Relaxed surfaces of CdTe2MgBr2Li2 (Pmc21)

Miller indices refer to the conventional cell with roughly a = 4.5 Å, b = 14.9 Å, c = 7.3 Å. A slab's termination, or an adsorbate's site, needn't be the most stable one. Unless it was free, the lattice is the bulk crystal's, which may come from another functional.

A (010) slab (4 Br, 2 Cd, 4 Li, 2 Mg and 4 Te atoms), relaxed in r2SCAN:
16
Lattice="4.4841 0 0 0 7.2713 0 0 0 27.2512" pbc="T T F"
Br 0 0.739 7.17
Li 0 3.02 8.03
Li 2.242 7.221 8.133
Br 2.242 4.404 8.469
Te 2.242 0.995 10.727
Mg 2.242 3.717 11.032
Cd 0 0.249 12.231
Te 0 4.675 12.292
Te 0 1.039 14.96
Cd 0 3.885 15.021
Mg 2.242 0.081 16.219
Te 2.242 4.631 16.524
Br 2.242 0.768 18.782
Li 2.242 3.585 19.118
Li 0 6.656 19.222
Br 0 4.374 20.081

A (160) slab (20 Br, 10 Cd, 20 Li, 10 Mg and 20 Te atoms), relaxed in r2SCAN with the first 16 atoms held:
80
Lattice="7.2713 0 0 0 30.7886 0 0 0 23.739" pbc="T T F"
Li 7.12 18.389 11.55
Te 0.934 23.523 11.555
Br 0.739 15.904 11.696
Br 4.425 18.473 11.701
Mg 3.658 23.626 11.74
Li 6.996 10.856 11.845
Cd 0.175 26.209 11.772
Te 4.603 26.208 11.769
Li 3.36 16.015 11.894
Te 0.967 0.662 11.97
Cd 3.81 0.661 11.967
Mg 0.022 3.244 11.999
Br 0.79 8.398 12.038
Br 4.375 10.966 12.043
Te 4.569 3.347 12.184
Li 3.485 8.481 12.189
Te 0.911 0.611 7.047
Te 4.495 3.625 7.172
Te 0.843 8.422 7.376
Te 4.414 11.506 7.382
Br 0.702 23.417 7.42
Br 4.406 25.936 7.619
Br 0.729 15.857 7.75
Br 4.354 18.287 7.794
Mg 3.415 1.236 7.866
Cd 7.053 2.958 7.913
Li 6.871 25.567 7.908
Mg 6.883 10.728 8.008
Li 6.807 17.999 7.978
Cd 3.433 9.063 8.11
Li 3.006 23.893 8.122
Li 3.154 16.155 8.192
Li 7.116 22.117 9.403
Te 0.908 27.474 9.359
Br 0.724 19.649 9.474
Mg 3.646 27.539 9.522
Cd 0.19 30.204 9.498
Te 4.589 30.175 9.539
Li 3.365 19.731 9.601
Br 4.394 22.24 9.571
Cd 3.874 4.606 9.723
Mg 0.045 7.251 9.729
Li 7.011 14.644 9.696
Te 0.982 4.632 9.821
Br 0.749 12.163 9.846
Li 3.607 12.287 9.883
Br 4.374 14.766 9.943
Te 4.569 7.345 9.986
Br 0.738 12.104 13.796
Te 0.934 19.525 13.754
Li 7.243 14.583 13.856
Br 4.385 14.707 13.893
Te 4.618 22.238 13.918
Li 3.375 12.226 14.043
Mg 3.681 19.619 14.01
Cd 0.239 22.264 14.016
Li 7 7.139 14.138
Br 0.758 4.631 14.168
Te 0.953 27.484 14.2
Cd 3.826 27.454 14.242
Mg 0.011 30.119 14.217
Li 3.48 4.753 14.336
Br 4.36 7.221 14.265
Te 4.543 30.185 14.38
Li 6.79 10.715 15.547
Li 6.642 2.977 15.617
Cd 7.069 17.807 15.629
Mg 3.248 16.142 15.731
Li 3.236 1.304 15.831
Li 3.171 8.871 15.761
Cd 3.417 23.912 15.826
Br 0.719 8.583 15.945
Mg 7.05 25.635 15.873
Br 4.364 11.014 15.989
Br 0.77 0.934 16.12
Br 4.337 3.454 16.319
Te 0.778 15.364 16.357
Te 4.479 18.448 16.363
Te 0.86 23.246 16.567
Te 4.546 26.26 16.692

A (100) slab (12 Br, 6 Cd, 12 Li, 6 Mg and 12 Te atoms), relaxed in r2SCAN with the first 16 atoms held:
48
Lattice="7.2713 0 0 0 14.9696 0 0 0 25.5902" pbc="T T F"
Te 0.967 1.362 11.674
Cd 3.81 1.36 11.674
Li 6.996 6.209 11.674
Br 4.375 6.436 11.674
Br 0.739 8.534 11.674
Li 3.36 8.76 11.674
Cd 0.175 13.61 11.674
Te 4.603 13.608 11.674
Mg 0.022 2.643 13.916
Te 4.569 2.855 13.916
Br 0.79 5.183 13.916
Li 3.485 5.355 13.916
Li 7.12 9.614 13.916
Br 4.425 9.786 13.916
Te 0.934 12.115 13.916
Mg 3.658 12.327 13.916
Te 0.842 1.556 6.856
Te 4.478 13.414 6.856
Br 4.398 6.428 7.55
Br 0.762 8.542 7.55
Cd 3.4 0.86 7.631
Cd 7.035 14.11 7.631
Li 6.827 6.458 7.842
Li 3.191 8.512 7.842
Mg 0.073 2.533 9.317
Te 4.583 2.712 9.333
Te 0.947 12.257 9.333
Mg 3.709 12.437 9.317
Li 3.484 5.223 9.537
Li 7.12 9.747 9.537
Br 0.801 5.068 9.604
Br 4.437 9.902 9.604
Li 7.016 6.277 16.043
Li 3.38 8.692 16.043
Te 0.968 1.305 16.145
Br 4.413 6.383 16.051
Br 0.777 8.586 16.051
Te 4.603 13.664 16.145
Cd 3.843 1.478 16.311
Cd 0.208 13.492 16.311
Li 3.33 4.776 17.71
Li 6.965 10.193 17.71
Mg 6.931 2.885 17.927
Mg 3.295 12.085 17.927
Br 0.822 5.137 18.037
Br 4.458 9.832 18.037
Te 4.447 2.596 18.788
Te 0.811 12.373 18.788

A (120) slab (12 Br, 6 Cd, 12 Li, 6 Mg and 12 Te atoms), relaxed in r2SCAN with the first 16 atoms held:
48
Lattice="7.2713 0 0 0 17.4504 0 0 0 23.7308" pbc="T T F"
Li 7.12 11.704 11.037
Br 4.425 11.852 11.125
Li 6.996 7.631 11.21
Cd 0.175 16.284 11.167
Te 4.603 16.282 11.165
Mg 0.022 3.419 11.3
Br 4.375 7.825 11.326
Te 4.569 3.601 11.409
Te 0.934 13.849 12.321
Br 0.739 9.625 12.405
Mg 3.658 14.031 12.431
Li 3.36 9.82 12.521
Te 0.967 1.168 12.565
Cd 3.81 1.166 12.564
Br 0.79 5.599 12.606
Li 3.485 5.746 12.694
Te 4.379 1.152 7.01
Te 4.326 5.777 7.103
Br 4.36 14.058 7.612
Br 4.273 9.914 7.732
Cd 6.926 1.103 7.923
Mg 6.805 5.599 7.922
Li 6.668 9.745 7.949
Li 6.774 13.908 8.026
Te 0.921 16.162 8.428
Mg 3.68 16.416 8.531
Cd 3.928 3.447 8.609
Br 0.683 11.765 8.633
Te 0.978 3.444 8.699
Li 3.346 11.99 8.719
Br 0.696 7.722 8.831
Li 3.6 7.754 8.818
Br 4.332 9.728 14.9
Li 7.235 9.697 14.913
Li 6.981 5.46 15.012
Te 4.614 14.007 15.031
Br 4.319 5.685 15.098
Cd 0.292 14.003 15.122
Mg 0.044 1.035 15.2
Te 4.557 1.289 15.303
Li 3.138 3.542 15.705
Li 3.032 7.706 15.782
Mg 3.169 11.851 15.809
Cd 3.291 16.347 15.807
Br 0.638 7.537 15.999
Br 0.724 3.392 16.119
Te 0.69 11.674 16.628
Te 0.743 16.298 16.721
